Relaxed structures: Fm-3m SrS(100) on P63cm GdInO3(10-10)

4 cells of SrS(100) on 1 of GdInO3(10-10), with [001] along [1-210]; the film is strained by +5.0% and +2.1% in the plane and −1.1% along its normal. The learned potential PET-MAD placed the film on the substrate, for up to three pairs of terminations. DFT then relaxed up to 6 Å on each side of the interface, with the rest of the substrate held and the rest of the film rigid, and the same atoms of each slab alone.

The interface (24 Gd, 24 In, 72 O, 24 S and 24 Sr atoms), relaxed in r2SCAN+rVV10:
168
Lattice="6.3234 0 0 0 12.2973 0 0 0 50.4" pbc="T T F"
O 1.782 0.852 6.548
O 4.547 7.002 6.546
O 6.115 3.331 6.596
O 0.212 9.483 6.595
In 1.835 2.868 6.756
O 2.116 4.885 6.766
Gd 6.254 5.624 6.839
In 4.491 9.017 6.754
O 4.208 11.033 6.763
Gd 0.071 11.775 6.839
Gd 3.176 0.007 8.366
O 5.437 0.72 8.413
O 3.141 2.428 8.441
In 5.208 2.824 8.392
Gd 3.148 6.156 8.366
O 0.888 6.868 8.412
O 3.184 8.577 8.439
In 1.116 8.974 8.391
O 5.054 4.962 8.52
O 1.271 11.111 8.52
O 2.179 4.936 10.083
O 4.145 11.085 10.084
In 2.088 2.829 10.249
O 6.307 3.152 10.206
In 4.235 8.978 10.247
O 0.017 9.302 10.206
Gd 6.32 5.719 10.284
Gd 0.004 11.868 10.284
O 2.023 0.753 10.411
O 4.301 6.902 10.41
O 5.178 0.761 11.878
O 1.146 6.91 11.878
In 5.269 2.837 12.036
O 3.162 3.176 12.037
Gd 3.162 5.714 12.037
In 1.054 8.985 12.036
O 3.162 9.324 12.037
Gd 3.162 11.863 12.037
O 5.358 4.933 12.19
O 0.966 11.082 12.19
Gd 0 0.023 13.863
O 2.291 0.761 13.863
O 0 2.46 13.863
In 2.109 2.837 13.863
O 1.931 4.933 13.863
Gd 0 6.172 13.863
O 4.032 6.91 13.863
O 0 8.609 13.863
In 4.214 8.985 13.863
O 4.392 11.082 13.863
O 5.358 4.933 15.535
O 0.966 11.082 15.535
In 5.269 2.837 15.689
O 3.162 3.176 15.688
Gd 3.162 5.714 15.688
In 1.054 8.985 15.689
O 3.162 9.324 15.688
Gd 3.162 11.863 15.688
O 5.178 0.761 15.847
O 1.146 6.91 15.847
O 2.016 0.761 17.355
O 4.307 6.91 17.355
In 2.107 2.837 17.513
O 0 3.176 17.514
Gd 0 5.714 17.514
In 4.216 8.985 17.513
O 0 9.324 17.514
Gd 0 11.863 17.514
O 2.196 4.933 17.666
O 4.127 11.082 17.666
Gd 3.162 0.023 19.339
O 5.453 0.761 19.339
O 3.162 2.46 19.339
In 5.271 2.837 19.339
O 5.093 4.933 19.339
Gd 3.162 6.172 19.339
O 0.87 6.91 19.339
O 3.162 8.609 19.339
In 1.053 8.985 19.339
O 1.23 11.082 19.339
O 2.196 4.933 21.011
O 4.127 11.082 21.011
In 2.107 2.837 21.165
O 0 3.176 21.164
Gd 0 5.714 21.164
In 4.216 8.985 21.165
O 0 9.324 21.164
Gd 0 11.863 21.164
O 2.016 0.761 21.323
O 4.307 6.91 21.323
O 5.177 0.777 22.822
O 1.147 6.925 22.822
Gd 3.165 5.708 22.949
Gd 3.159 11.857 22.949
In 5.279 2.845 23.001
O 3.162 3.157 22.995
In 1.045 8.993 23.001
O 3.161 9.305 22.995
O 5.353 4.934 23.143
O 0.97 11.083 23.143
O 1.92 4.914 24.745
O 4.403 11.063 24.745
Gd 6.302 0.051 24.837
O 2.277 0.751 24.802
O 0.029 2.493 24.827
Gd 0.022 6.2 24.837
O 4.047 6.9 24.802
O 6.294 8.641 24.827
In 2.144 2.829 24.864
In 4.179 8.978 24.864
O 5.396 5.021 26.548
Gd 3.158 5.661 26.451
O 0.928 11.17 26.548
Gd 3.165 11.81 26.451
O 5.047 0.802 26.677
In 5.308 2.907 26.654
O 3.169 3.259 26.68
O 1.276 6.951 26.677
In 1.016 9.056 26.654
O 3.155 9.407 26.68
Sr 0.068 5.94 28.705
Sr 6.255 12.089 28.705
S 6.311 2.859 29.006
S 0.012 9.007 29.006
Sr 3.029 2.801 29.118
Sr 3.294 8.95 29.118
S 3.245 5.894 29.187
S 3.078 12.043 29.187
Sr 6.285 2.849 32.039
S 0.02 5.924 31.98
Sr 0.037 8.997 32.039
S 6.302 12.072 31.98
S 3.13 2.84 32.052
Sr 3.173 5.911 32.072
S 3.191 8.989 32.052
Sr 3.149 12.06 32.072
Sr 3.16 2.845 35.011
S 6.322 2.845 35.011
S 3.16 5.92 35.011
Sr 6.322 5.92 35.011
Sr 3.16 8.994 35.011
S 6.322 8.994 35.011
S 3.16 12.068 35.011
Sr 6.322 12.068 35.011
S 3.16 2.845 37.992
Sr 6.322 2.845 37.992
Sr 3.16 5.92 37.992
S 6.322 5.92 37.992
S 3.16 8.994 37.992
Sr 6.322 8.994 37.992
Sr 3.16 12.068 37.992
S 6.322 12.068 37.992
Sr 3.169 2.849 40.981
S 6.321 2.847 40.971
Sr 0.007 5.924 40.981
S 3.16 5.922 40.971
Sr 3.169 8.998 40.981
S 6.321 8.996 40.971
Sr 0.007 12.072 40.981
S 3.16 12.07 40.971
Sr -0.001 2.846 43.886
S 3.161 2.846 43.939
S 0 5.921 43.939
Sr 3.161 5.92 43.886
Sr -0.001 8.995 43.886
S 3.161 8.995 43.939
S 0 12.069 43.939
Sr 3.161 12.069 43.886

The strained slab of Fm-3m SrS(100) alone (24 S and 24 Sr atoms), relaxed in r2SCAN+rVV10:
48
Lattice="6.3234 0 0 0 12.2973 0 0 0 28" pbc="T T F"
Sr 3.165 2.835 6.615
S 6.322 2.836 6.561
Sr 0 5.91 6.616
S 3.165 5.911 6.562
S 0 8.985 6.562
Sr 3.164 8.983 6.615
Sr 0.007 12.059 6.616
S 3.16 12.059 6.56
Sr -0.001 2.836 9.518
S 3.163 2.836 9.532
S 0.003 5.912 9.534
Sr 3.161 5.909 9.518
Sr 0.001 8.985 9.518
S 3.162 8.986 9.532
S 0.002 12.059 9.535
Sr 3.164 12.059 9.517
S 0 2.835 12.512
Sr 3.162 2.835 12.512
Sr 0 5.91 12.512
S 3.162 5.91 12.512
S 0 8.984 12.512
Sr 3.162 8.984 12.512
Sr 0 12.058 12.512
S 3.162 12.058 12.512
Sr 0 2.835 15.492
S 3.162 2.835 15.492
S 0 5.91 15.492
Sr 3.162 5.91 15.492
Sr 0 8.984 15.492
S 3.162 8.984 15.492
S 0 12.058 15.492
Sr 3.162 12.058 15.492
Sr 3.17 2.839 18.482
S 6.322 2.837 18.471
Sr 0.008 5.914 18.482
S 3.161 5.912 18.471
Sr 3.17 8.988 18.482
S 6.322 8.986 18.471
Sr 0.008 12.062 18.482
S 3.161 12.06 18.471
Sr 0 2.836 21.387
S 3.163 2.837 21.44
S 0.001 5.911 21.44
Sr 3.162 5.91 21.387
Sr 0 8.985 21.387
S 3.163 8.985 21.44
S 0.001 12.059 21.44
Sr 3.162 12.059 21.387

The interface (24 Gd, 24 In, 72 O, 24 S and 24 Sr atoms), relaxed in r2SCAN+rVV10:
168
Lattice="6.3234 0 0 0 12.2973 0 0 0 50.4" pbc="T T F"
O 6.111 2.388 6.574
O 1.763 4.905 6.565
O 0.217 8.538 6.573
O 4.56 11.054 6.562
O 2.151 0.878 6.715
In 1.828 2.886 6.727
O 4.176 7.028 6.714
In 4.498 9.035 6.728
Gd 6.288 0.131 6.823
Gd 0.037 6.282 6.825
O 5.348 4.986 8.263
Gd 3.17 5.736 8.335
O 0.976 11.136 8.262
Gd 3.153 11.885 8.337
In 5.19 2.866 8.367
O 3.13 3.252 8.409
In 1.133 9.016 8.367
O 3.194 9.402 8.41
O 5.151 0.749 8.607
O 1.173 6.899 8.609
O 2.019 0.765 10.057
O 4.304 6.914 10.056
In 2.086 2.851 10.219
O 6.301 3.185 10.175
In 4.238 8.999 10.218
O 0.024 9.335 10.175
Gd 6.323 5.702 10.25
Gd 0 11.851 10.25
O 2.185 4.951 10.365
O 4.139 11.099 10.366
Gd 3.162 0.023 12.009
O 5.453 0.761 12.009
O 3.162 2.46 12.009
In 5.271 2.837 12.009
O 5.093 4.933 12.009
Gd 3.162 6.172 12.009
O 0.87 6.91 12.009
O 3.162 8.609 12.009
In 1.053 8.985 12.009
O 1.23 11.082 12.009
O 2.196 4.933 13.681
O 4.127 11.082 13.681
In 2.107 2.837 13.835
O 0 3.176 13.834
Gd 0 5.714 13.834
In 4.216 8.985 13.835
O 0 9.324 13.834
Gd 0 11.863 13.834
O 2.016 0.761 13.993
O 4.307 6.91 13.993
O 5.178 0.761 15.501
O 1.146 6.91 15.501
In 5.269 2.837 15.659
O 3.162 3.176 15.66
Gd 3.162 5.714 15.66
In 1.054 8.985 15.659
O 3.162 9.324 15.66
Gd 3.162 11.863 15.66
O 5.358 4.933 15.813
O 0.966 11.082 15.813
Gd 0 0.023 17.485
O 2.291 0.761 17.485
O 0 2.46 17.485
In 2.109 2.837 17.485
O 1.931 4.933 17.485
Gd 0 6.172 17.485
O 4.032 6.91 17.485
O 0 8.609 17.485
In 4.214 8.985 17.485
O 4.392 11.082 17.485
O 5.358 4.933 19.158
O 0.966 11.082 19.158
In 5.269 2.837 19.311
O 3.162 3.176 19.311
Gd 3.162 5.714 19.311
In 1.054 8.985 19.311
O 3.162 9.324 19.311
Gd 3.162 11.863 19.311
O 5.178 0.761 19.47
O 1.146 6.91 19.47
O 2.016 0.761 20.977
O 4.307 6.91 20.977
In 2.107 2.837 21.135
O 0 3.176 21.136
Gd 0 5.714 21.136
In 4.216 8.985 21.135
O 0 9.324 21.136
Gd 0 11.863 21.136
O 2.196 4.933 21.289
O 4.127 11.082 21.289
Gd 3.158 0.043 22.92
O 5.441 0.776 22.939
Gd 3.165 6.191 22.92
O 0.883 6.925 22.939
O 3.153 2.466 22.973
In 5.272 2.847 22.975
O 5.103 4.934 22.97
O 3.17 8.615 22.973
In 1.051 8.995 22.975
O 1.221 11.083 22.971
O 2.191 4.91 24.571
O 4.132 11.058 24.571
In 2.13 2.824 24.845
O 0.021 3.132 24.8
Gd 0.029 5.733 24.801
In 4.193 8.972 24.845
O 6.302 9.281 24.8
Gd 6.294 11.882 24.801
O 2.023 0.749 24.918
O 4.301 6.897 24.918
Gd 3.213 5.652 26.421
Gd 3.11 11.801 26.421
O 5.093 0.741 26.459
O 1.23 6.889 26.458
In 5.293 2.821 26.632
In 1.03 8.969 26.632
O 3.155 3.224 26.665
O 5.365 4.957 26.692
O 3.168 9.372 26.665
O 0.958 11.106 26.692
Sr 0.049 5.912 28.705
Sr 6.274 12.061 28.705
S 6.28 2.788 28.997
S 0.043 8.936 28.997
Sr 3.004 2.822 29.105
Sr 3.319 8.971 29.105
S 3.163 5.922 29.159
S 3.16 12.07 29.159
S 3.124 2.832 32.038
Sr 6.277 2.824 32.025
S 0.004 5.896 31.965
Sr 0.046 8.973 32.025
S 3.199 8.98 32.038
S 6.319 12.044 31.965
Sr 3.166 5.902 32.053
Sr 3.157 12.05 32.053
S 0 2.83 34.995
Sr 3.162 2.83 34.995
Sr 0 5.905 34.995
S 3.162 5.905 34.995
S 0 8.979 34.995
Sr 3.162 8.979 34.995
Sr 0 12.053 34.995
S 3.162 12.053 34.995
Sr 0 2.83 37.976
S 3.162 2.83 37.976
S 0 5.905 37.976
Sr 3.162 5.905 37.976
Sr 0 8.979 37.976
S 3.162 8.979 37.976
S 0 12.053 37.976
Sr 3.162 12.053 37.976
Sr 3.17 2.835 40.966
S 6.322 2.833 40.955
Sr 0.008 5.909 40.966
S 3.161 5.907 40.955
Sr 3.17 8.983 40.966
S 6.322 8.981 40.955
Sr 0.008 12.057 40.966
S 3.161 12.056 40.955
Sr 0 2.831 43.87
S 3.163 2.832 43.923
S 0.001 5.906 43.923
Sr 3.162 5.905 43.87
Sr 0 8.98 43.87
S 3.163 8.98 43.923
S 0.001 12.055 43.923
Sr 3.162 12.054 43.87

The interface (24 Gd, 24 In, 72 O, 24 S and 24 Sr atoms), relaxed in r2SCAN+rVV10:
168
Lattice="6.3234 0 0 0 12.2973 0 0 0 50.4" pbc="T T F"
O 5.258 4.834 6.541
O 1.067 10.982 6.541
O 2.953 3.292 6.609
O 3.373 9.444 6.607
O 4.979 0.798 6.799
In 5.002 2.816 6.763
O 1.348 6.947 6.796
In 1.323 8.965 6.763
Gd 3.159 5.589 6.851
Gd 3.165 11.741 6.851
O 2.02 0.693 8.281
O 4.304 6.84 8.278
In 2.037 2.797 8.398
Gd 6.32 5.708 8.383
In 4.288 8.945 8.396
Gd 0.003 11.856 8.384
O 6.298 3.138 8.461
O 0.027 9.289 8.461
O 2.158 4.936 8.66
O 4.165 11.084 8.659
O 3.138 2.443 10.214
O 5.098 4.943 10.234
O 3.187 8.591 10.213
O 1.227 11.092 10.235
Gd 3.164 0.028 10.284
O 5.447 0.756 10.258
In 5.244 2.835 10.264
Gd 3.159 6.177 10.285
O 0.877 6.904 10.257
In 1.081 8.984 10.263
O 2.196 4.933 11.893
O 4.127 11.082 11.893
In 2.107 2.837 12.046
O 0 3.176 12.046
Gd 0 5.714 12.046
In 4.216 8.985 12.046
O 0 9.324 12.046
Gd 0 11.863 12.046
O 2.016 0.761 12.205
O 4.307 6.91 12.205
O 5.178 0.761 13.712
O 1.146 6.91 13.712
In 5.269 2.837 13.87
O 3.162 3.176 13.871
Gd 3.162 5.714 13.871
In 1.054 8.985 13.87
O 3.162 9.324 13.871
Gd 3.162 11.863 13.871
O 5.358 4.933 14.024
O 0.966 11.082 14.024
Gd 0 0.023 15.696
O 2.291 0.761 15.696
O 0 2.46 15.696
In 2.109 2.837 15.696
O 1.931 4.933 15.696
Gd 0 6.172 15.696
O 4.032 6.91 15.696
O 0 8.609 15.696
In 4.214 8.985 15.696
O 4.392 11.082 15.696
O 5.358 4.933 17.369
O 0.966 11.082 17.369
In 5.269 2.837 17.523
O 3.162 3.176 17.522
Gd 3.162 5.714 17.522
In 1.054 8.985 17.523
O 3.162 9.324 17.522
Gd 3.162 11.863 17.522
O 5.178 0.761 17.681
O 1.146 6.91 17.681
O 2.016 0.761 19.188
O 4.307 6.91 19.188
In 2.107 2.837 19.346
O 0 3.176 19.347
Gd 0 5.714 19.347
In 4.216 8.985 19.346
O 0 9.324 19.347
Gd 0 11.863 19.347
O 2.196 4.933 19.5
O 4.127 11.082 19.5
Gd 3.162 0.023 21.173
O 5.453 0.761 21.173
O 3.162 2.46 21.173
In 5.271 2.837 21.173
O 5.093 4.933 21.173
Gd 3.162 6.172 21.173
O 0.87 6.91 21.173
O 3.162 8.609 21.173
In 1.053 8.985 21.173
O 1.23 11.082 21.173
O 2.191 4.923 22.834
O 4.132 11.072 22.835
In 2.108 2.835 23.013
O 6.315 3.182 23.008
Gd 6.322 5.705 22.959
In 4.215 8.984 23.013
O 0.009 9.331 23.008
Gd 0.001 11.853 22.959
O 2.016 0.767 23.151
O 4.307 6.915 23.151
O 5.173 0.795 24.614
O 1.15 6.944 24.614
O 3.174 3.202 24.837
Gd 3.144 5.71 24.849
O 3.149 9.35 24.837
Gd 3.179 11.858 24.848
In 5.284 2.867 24.868
In 1.039 9.015 24.868
O 5.353 4.956 24.952
O 0.97 11.105 24.952
Gd 0.019 0.119 26.451
Gd 6.303 6.268 26.451
O 2.261 0.764 26.571
O 4.061 6.913 26.571
O 6.316 2.48 26.687
In 2.132 2.869 26.668
O 1.872 4.976 26.655
O 0.006 8.629 26.687
In 4.191 9.018 26.668
O 4.451 11.124 26.655
Sr 3.084 5.993 28.71
Sr 3.238 12.141 28.71
S 3.131 2.934 29.019
S 3.191 9.083 29.019
Sr 6.173 2.975 29.122
Sr 0.149 9.123 29.122
S 6.241 6.028 29.187
S 0.082 12.177 29.187
Sr 3.119 2.943 32.045
S 3.14 6.017 31.985
Sr 3.205 9.092 32.045
S 3.184 12.166 31.985
S 6.288 2.948 32.055
Sr 6.311 6.026 32.075
S 0.036 9.097 32.055
Sr 0.013 12.175 32.075
Sr 0.003 2.95 35.015
S 3.165 2.95 35.015
S 0.003 6.025 35.015
Sr 3.165 6.025 35.015
Sr 0.003 9.099 35.015
S 3.165 9.099 35.015
S 0.003 12.173 35.015
Sr 3.165 12.173 35.015
S 0.003 2.95 37.996
Sr 3.165 2.95 37.996
Sr 0.003 6.025 37.996
S 3.165 6.025 37.996
S 0.003 9.099 37.996
Sr 3.165 9.099 37.996
Sr 0.003 12.173 37.996
S 3.165 12.173 37.996
Sr 0.012 2.954 40.986
S 3.164 2.953 40.975
S 0.003 6.027 40.975
Sr 3.173 6.029 40.986
Sr 0.012 9.103 40.986
S 3.164 9.101 40.975
S 0.003 12.175 40.975
Sr 3.173 12.177 40.986
S 0.004 2.951 43.943
Sr 3.166 2.951 43.89
Sr 0.004 6.025 43.89
S 3.166 6.026 43.943
S 0.004 9.1 43.943
Sr 3.166 9.1 43.89
Sr 0.004 12.174 43.89
S 3.166 12.175 43.943
